Relaxed structures: Fm-3m NdTe(100) on P63/mmc MoS2(0001)

5 cells of NdTe(100) on 12 of MoS2(0001), with [001] along [11-20]; the film is strained by +4.1% and +0.2% in the plane and −0.3% along its normal. The learned potential PET-MAD placed the film on the substrate, for up to three pairs of terminations. DFT then relaxed up to 6 Å on each side of the interface, with the rest of the substrate held and the rest of the film rigid, and the same atoms of each slab alone.

The interface (48 Mo, 20 Nd, 96 S and 20 Te atoms), relaxed in r2SCAN+rVV10:
184
Lattice="6.3495 0 0 -3.1748 16.4966 0 0 0 48" pbc="T T F"
S 1.586 0.918 6.707
S 4.761 0.918 6.707
S -0.001 3.667 6.707
S 3.174 3.667 6.707
S 1.586 6.417 6.707
S 4.761 6.417 6.707
S -0.001 9.166 6.707
S 3.174 9.166 6.707
S -1.589 11.916 6.707
S 1.586 11.916 6.707
S -0.001 14.665 6.707
S 3.174 14.665 6.707
Mo -0.002 1.833 8.262
Mo 3.173 1.833 8.262
Mo 1.585 4.583 8.262
Mo 4.76 4.583 8.262
Mo -0.002 7.332 8.262
Mo 3.173 7.332 8.262
Mo -1.59 10.082 8.262
Mo 1.585 10.082 8.262
Mo -0.002 12.831 8.262
Mo 3.173 12.831 8.262
Mo -1.59 15.58 8.262
Mo 1.585 15.58 8.262
S 1.585 0.918 9.818
S 4.76 0.918 9.818
S -0.002 3.668 9.818
S 3.173 3.668 9.818
S 1.585 6.417 9.818
S 4.76 6.417 9.818
S -0.002 9.167 9.818
S 3.173 9.167 9.818
S -1.589 11.916 9.818
S 1.585 11.916 9.818
S -0.002 14.665 9.818
S 3.173 14.665 9.818
S 0 1.833 12.868
S 3.175 1.833 12.868
S 1.587 4.582 12.868
S 4.762 4.582 12.868
S 0 7.332 12.868
S 3.175 7.332 12.868
S -1.587 10.081 12.868
S 1.587 10.081 12.868
S 0 12.831 12.868
S 3.175 12.831 12.868
S -1.587 15.58 12.868
S 1.587 15.58 12.868
Mo 1.587 0.916 14.423
Mo 4.762 0.916 14.423
Mo 0 3.666 14.423
Mo 3.175 3.666 14.423
Mo 1.587 6.415 14.423
Mo 4.762 6.415 14.423
Mo 0 9.165 14.423
Mo 3.175 9.165 14.423
Mo -1.587 11.914 14.423
Mo 1.587 11.914 14.423
Mo 0 14.664 14.423
Mo 3.175 14.664 14.423
S 0 1.833 15.979
S 3.175 1.833 15.979
S 1.587 4.582 15.979
S 4.762 4.582 15.979
S 0 7.332 15.979
S 3.175 7.332 15.979
S -1.587 10.081 15.979
S 1.587 10.081 15.979
S 0 12.831 15.979
S 3.175 12.831 15.979
S -1.587 15.58 15.979
S 1.587 15.58 15.979
S 1.587 0.916 19.069
S 4.762 0.916 19.069
S 0 3.666 19.069
S 3.175 3.666 19.069
S 1.587 6.415 19.069
S 4.762 6.415 19.069
S 0 9.165 19.069
S 3.175 9.165 19.069
S -1.587 11.914 19.069
S 1.587 11.914 19.069
S 0 14.664 19.069
S 3.175 14.664 19.069
Mo 0 1.833 20.624
Mo 3.175 1.833 20.624
Mo 1.587 4.582 20.624
Mo 4.762 4.582 20.624
Mo 0 7.332 20.624
Mo 3.175 7.332 20.624
Mo -1.587 10.081 20.624
Mo 1.587 10.081 20.624
Mo 0 12.831 20.624
Mo 3.175 12.831 20.624
Mo -1.587 15.58 20.624
Mo 1.587 15.58 20.624
S 1.587 0.916 22.18
S 4.762 0.916 22.18
S 0 3.666 22.18
S 3.175 3.666 22.18
S 1.587 6.415 22.18
S 4.762 6.415 22.18
S 0 9.165 22.18
S 3.175 9.165 22.18
S -1.587 11.914 22.18
S 1.587 11.914 22.18
S 0 14.664 22.18
S 3.175 14.664 22.18
S 3.173 12.807 25.144
S -1.575 10.045 25.196
S 1.57 10.044 25.197
S -0.002 12.868 25.188
S -1.577 15.591 25.172
S 1.572 15.59 25.173
S -0.002 1.865 25.259
S 3.173 1.898 25.267
S 1.567 4.564 25.321
S 4.778 4.564 25.323
S -0.001 7.284 25.336
S 3.173 7.297 25.264
Mo -1.584 11.902 26.714
Mo 1.58 11.903 26.714
Mo 3.173 14.659 26.7
Mo 1.579 0.877 26.77
Mo 4.766 0.877 26.77
Mo -0.004 9.196 26.81
Mo 3.172 9.181 26.758
Mo -0.003 14.705 26.758
Mo -0.001 3.648 26.904
Mo 3.171 3.721 26.865
Mo 1.641 6.378 26.875
Mo 4.705 6.381 26.875
S 3.173 12.823 28.2
S -1.619 10.129 28.336
S 1.612 10.129 28.335
S -0.002 12.848 28.34
S -1.654 15.554 28.341
S 1.648 15.553 28.34
S -0.002 1.707 28.365
S 3.173 1.809 28.351
S -0.001 7.33 28.403
S 3.173 7.445 28.415
S 1.549 4.577 28.54
S 4.795 4.579 28.538
Nd 3.169 9.465 30.718
Nd 3.167 3.214 30.802
Nd 3.168 16.235 30.893
Nd -0.01 6.242 31.128
Nd -0.009 12.894 31.364
Te 3.165 12.887 31.438
Te -0.008 2.993 31.518
Te 3.165 6.324 31.543
Te -0.007 9.56 31.476
Te -0.008 16.267 31.455
Te 3.161 3.003 34.426
Te 3.163 9.59 34.412
Te 3.161 16.19 34.408
Te -0.013 6.304 34.473
Nd -0.014 2.99 34.622
Nd 3.162 6.283 34.637
Nd -0.011 9.629 34.592
Te -0.012 12.91 34.562
Nd 3.163 12.882 34.561
Nd -0.015 16.209 34.584
Te -0.012 3.005 37.657
Te 3.163 6.304 37.657
Te -0.012 9.604 37.657
Te 3.163 12.903 37.657
Te -0.012 16.202 37.657
Nd 3.162 3.005 37.811
Nd -0.013 6.304 37.811
Nd 3.162 9.604 37.811
Nd -0.013 12.903 37.811
Nd 3.162 16.202 37.811
Nd -0.015 3.009 40.731
Nd 3.159 6.308 40.731
Nd -0.015 9.608 40.731
Nd 3.159 12.907 40.731
Nd -0.015 16.206 40.731
Te 3.161 3.009 41.151
Te -0.014 6.308 41.151
Te 3.161 9.607 41.151
Te -0.014 12.906 41.151
Te 3.161 16.206 41.151

The strained slab of Fm-3m NdTe(100) alone (20 Nd and 20 Te atoms), relaxed in r2SCAN+rVV10:
40
Lattice="6.3495 0 0 -3.1748 16.4966 0 0 0 24" pbc="T T F"
Te -0.021 3.011 7.054
Te 3.154 6.311 7.054
Te -0.021 9.61 7.054
Te 3.154 12.909 7.054
Te -0.021 16.209 7.054
Nd 3.154 3.011 7.519
Nd -0.021 6.311 7.519
Nd 3.154 9.61 7.519
Nd -0.021 12.909 7.519
Nd 3.154 16.209 7.519
Nd -0.02 3.012 10.282
Nd 3.155 6.311 10.282
Nd -0.02 9.611 10.282
Nd 3.155 12.91 10.282
Nd -0.02 16.209 10.282
Te 3.155 3.012 10.555
Te -0.02 6.311 10.555
Te 3.155 9.611 10.555
Te -0.02 12.91 10.555
Te 3.155 16.209 10.555
Te -0.021 3.015 13.542
Te 3.153 6.314 13.542
Te -0.021 9.613 13.542
Te 3.153 12.913 13.542
Te -0.021 16.212 13.542
Nd 3.152 3.015 13.697
Nd -0.022 6.314 13.697
Nd 3.152 9.614 13.697
Nd -0.022 12.913 13.697
Nd 3.152 16.212 13.697
Nd -0.025 3.019 16.616
Nd 3.15 6.318 16.616
Nd -0.025 9.617 16.616
Nd 3.15 12.917 16.616
Nd -0.025 16.216 16.616
Te 3.151 3.018 17.036
Te -0.023 6.318 17.036
Te 3.151 9.617 17.036
Te -0.023 12.916 17.036
Te 3.151 16.216 17.036
